Relaxed surfaces of PdSbS (P213)

Miller indices refer to the conventional cell with roughly a = 6.2 Å. A slab's termination, or an adsorbate's site, needn't be the most stable one. Unless it was free, the lattice is the bulk crystal's, which may come from another functional.

A (110) slab with O added as an adsorbate (OPd8S8Sb8), relaxed in RPBE with the first 13 atoms held:
25
Lattice="6.334 0 0 0 8.9577 0 0 0 22.9862" pbc="T T F"
S 2.25 8.833 5.899
S 3.892 3.545 6.939
Sb 2.338 5.493 6.932
Pd 0.125 8.825 7.034
Pd 6.215 4.414 7.055
Sb 3.853 8.912 7.727
Sb 0.869 2.184 8.004
Pd 3.307 2.267 9.088
Sb 5.599 5.734 9.208
Pd 3.082 6.73 9.235
S 0.772 7.732 9.176
S 5.703 2.197 10.062
S 2.536 4.522 10.424
Pd 6.226 0.019 11.276
Sb 2.408 1.027 11.283
S 3.916 7.991 11.29
Pd 0.131 4.464 11.41
Sb 4.019 4.549 12.473
Sb 0.686 6.814 12.687
Pd 3.268 6.883 13.4
Pd 3.037 2.338 13.453
Sb 5.489 1.307 13.573
S 0.732 3.205 13.581
S 5.253 7.106 14.63
O 5.483 6.135 15.766
